Relaxed structures from a DFT study of the aqueous cleavage of the P-O bond of PO(OH)2-OPO(OH)2 (a cluster model of phosphosilicate glass) by HF with H3O⁺; 3 further explicit waters, its parts already together

They can include metastable forms and fragments. Learned potentials proposed many of the starting structures.

The reactants' complex (1 F, 14 H, 11 O and 2 P atoms, charge +1, singlet), relaxed in B3LYP-D4 in a continuum of water:
28
pbc="F F F"
O -2.235 0.129 0.274
P -1.239 -0.66 -0.5
O -1.199 -2.163 -0.123
O -1.403 -0.66 -2.039
O 0.244 -0.102 -0.265
P 1.034 0.646 0.915
O 0.971 2.116 0.756
O 0.386 0.167 2.249
O 2.481 0.106 0.781
F -2.879 2.448 0.135
O -0.62 3.158 -0.946
O 2.713 -2.459 1.164
O 0.135 -2.46 2.099
O -0.713 1.634 -3.088
H -0.752 -2.374 0.766
H -1.191 0.218 -2.503
H 3.438 -2.701 1.765
H 2.615 -0.895 0.917
H -2.623 1.468 0.191
H -0.599 2.6 -1.791
H -1.524 3.015 -0.544
H 0.054 2.758 -0.279
H 2.876 -2.959 0.347
H 0.276 -0.831 2.356
H 1.064 -2.681 1.846
H -0.126 -3.063 2.813
H 0.142 1.546 -3.546
H -1.326 2 -3.749

The products' complex (1 F, 14 H, 11 O and 2 P atoms, charge +1, singlet), relaxed in B3LYP-D4 in a continuum of water:
28
pbc="F F F"
O -1.792 -0.094 -1.741
P -1.344 -1.48 -1.197
O -2.143 -2.427 -2.16
O -1.925 -1.732 0.231
O 0.145 -1.687 -1.219
P 1.108 -0.9 2.071
O 1.893 0.361 1.991
O 1.526 -1.991 1.019
O -0.402 -0.775 2.119
F 1.538 -1.646 3.397
O 1.744 1.71 -0.293
O -1.579 1.426 1.947
O 1.866 -0.04 -2.091
O -0.928 2.005 -0.453
H -1.995 -3.382 -2.035
H -1.343 -1.414 0.997
H 1.026 -1.938 0.15
H -1.065 0.523 2.091
H 2.384 2.438 -0.335
H -1.445 0.728 -1.258
H 1.864 1.255 0.59
H 1.862 0.724 -1.371
H -1.231 2.083 2.578
H -1.346 1.741 0.994
H 1.608 0.345 -2.949
H 1.141 -0.718 -1.812
H 0.067 2.029 -0.45
H -1.233 2.855 -0.81

An intermediate (1 F, 14 H, 11 O and 2 P atoms, charge +1, singlet), relaxed in B3LYP-D4 in a continuum of water:
28
pbc="F F F"
O 0.229 -2.209 -1.276
P 0.88 -0.906 -1.847
O -0.105 0.08 -2.379
O 1.77 -1.417 -3.047
O 1.873 -0.309 -0.82
P 1.986 0.083 0.887
O 1.767 -1.471 1.196
O 3.451 0.616 0.531
O 0.809 1.048 0.914
F 2.34 0.323 2.555
O -2.757 2.135 0.026
O -0.317 2.214 -1.042
O -1.55 0.356 1.553
O -1.706 -2.041 0.526
H -0.282 1.408 -1.687
H 2.484 -2.037 -2.813
H 3.922 0.932 1.321
H 0.213 1.85 -0.238
H -1.674 -0.573 1.166
H -3.091 2.932 0.472
H -1.578 -2.719 1.212
H -3.479 1.832 -0.549
H 1.821 -1.668 2.147
H -1.265 2.283 -0.722
H -2.109 0.997 1.013
H -0.569 0.614 1.369
H -2.567 -2.243 0.12
H -0.496 -2.111 -0.587

An intermediate (1 F, 14 H, 11 O and 2 P atoms, charge +1, singlet), relaxed in B3LYP-D4 in a continuum of water:
28
pbc="F F F"
O 1.289 -1.308 1.659
P -0.045 -0.656 1.735
O -0.259 -0.009 3.155
O -1.262 -1.598 1.525
O -0.099 0.498 0.673
P -1.268 1.546 0.037
O -1.736 0.387 -0.961
O -0.17 2.559 -0.442
O -1.935 1.662 1.481
F -2.436 2.568 -0.586
O 2.375 -0.753 -0.608
O 2.413 1.867 -0.362
O -1.121 -3.137 -0.493
O 0.289 -1.303 -2.024
H -1.01 0.615 3.195
H -1.21 -2.24 0.711
H 0.782 2.268 -0.335
H -2.732 2.221 1.513
H -2.466 0.646 -1.551
H 1.597 -0.957 -1.243
H 2.033 -1.028 0.316
H 2.456 0.255 -0.567
H 2.846 2.107 0.475
H 2.896 2.357 -1.05
H -0.564 -2.639 -1.135
H -0.63 -3.95 -0.292
H 0.365 -1.353 -2.991
H -0.395 -0.626 -1.834
